Relaxed crystal structures

K4TlF5 (Immm), relaxed in HSE06:
{"group": "Immm", "cell": {"a": 3.833, "b": 5.427, "c": 19.293}, "sites": [["K", "4i", 0, 0, 0.2024], ["K", "4i", 0, 0, 0.3984], ["Tl", "2a", 0, 0, 0], ["F", "2d", 0.5, 0, 0.5], ["F", "4j", 0.5, 0, 0.1066], ["F", "4j", 0.5, 0, 0.3007]]}

Cs3TlF6 (Fm-3m), relaxed in HSE06:
{"group": "Fm-3m", "cell": {"a": 9.941}, "sites": [["Cs", "8c", 0.25, 0.25, 0.25], ["Cs", "4b", 0.5, 0.5, 0.5], ["Tl", "4a", 0, 0, 0], ["F", "24e", 0.2174, 0, 0]]}

TlF (Pbcm), relaxed in HSE06:
{"group": "Pbcm", "cell": {"a": 6.607, "b": 6.042, "c": 5.066}, "sites": [["Tl", "4d", 0.2341, -0.0056, 0.25], ["F", "4d", 0.1249, 0.5966, 0.25]]}

Cs4KF5 (R-3m), relaxed in HSE06:
{"group": "R-3m", "cell": {"a": 4.187, "c": 51.573}, "sites": [["K", "3a", 0, 0, 0], ["Cs", "6c", 0, 0, 0.3957], ["Cs", "6c", 0, 0, 0.2014], ["F", "6c", 0, 0, 0.3056], ["F", "6c", 0, 0, 0.0971], ["F", "3b", 0, 0, 0.5]]}

TlTaF6 (R-3), relaxed in HSE06:
{"group": "R-3", "cell": {"a": 7.862, "c": 8.243}, "sites": [["Ta", "3a", 0, 0, 0], ["Tl", "3b", 0, 0, 0.5], ["F", "18f", 0.0829, 0.224, 0.1355]]}

TlBF4 (F-43m), relaxed in HSE06:
{"group": "F-43m", "cell": {"a": 9.525}, "sites": [["B", "4a", 0, 0, 0], ["Tl", "4c", 0.25, 0.25, 0.25], ["F", "16e", 0.0848, 0.0848, 0.0848]]}

KBF4 (F-43m), relaxed in HSE06:
{"group": "F-43m", "cell": {"a": 9.137}, "sites": [["B", "4a", 0, 0, 0], ["K", "4c", 0.25, 0.25, 0.25], ["F", "16e", 0.0883, 0.0883, 0.0883]]}

TlTaF6 (Fm-3m), relaxed in HSE06:
{"group": "Fm-3m", "cell": {"a": 9.547}, "sites": [["Ta", "4a", 0, 0, 0], ["Tl", "4b", 0.5, 0.5, 0.5], ["F", "24e", 0.1994, 0, 0]]}

TlBiF6 (Fm-3m), relaxed in HSE06:
{"group": "Fm-3m", "cell": {"a": 9.57}, "sites": [["Bi", "4a", 0, 0, 0], ["Tl", "4b", 0.5, 0.5, 0.5], ["F", "24e", 0.2086, 0, 0]]}

Cs2TlF3 (P-3m1), relaxed in HSE06:
{"group": "P-3m1", "cell": {"a": 4.194, "c": 10.273}, "sites": [["Tl", "1a", 0, 0, 0], ["Cs", "2d", "1/3", "2/3", 0.6743], ["F", "2d", "1/3", "2/3", 0.1519], ["F", "1b", 0, 0, 0.5]]}

Cs4KF5 (R-3m), relaxed in HSE06:
{"group": "R-3m", "cell": {"a": 4.134, "c": 52.95}, "sites": [["K", "3a", 0, 0, 0], ["Cs", "6c", 0, 0, 0.2719], ["Cs", "6c", 0, 0, 0.201], ["F", "6c", 0, 0, 0.3606], ["F", "6c", 0, 0, 0.0969], ["F", "3b", 0, 0, 0.5]]}
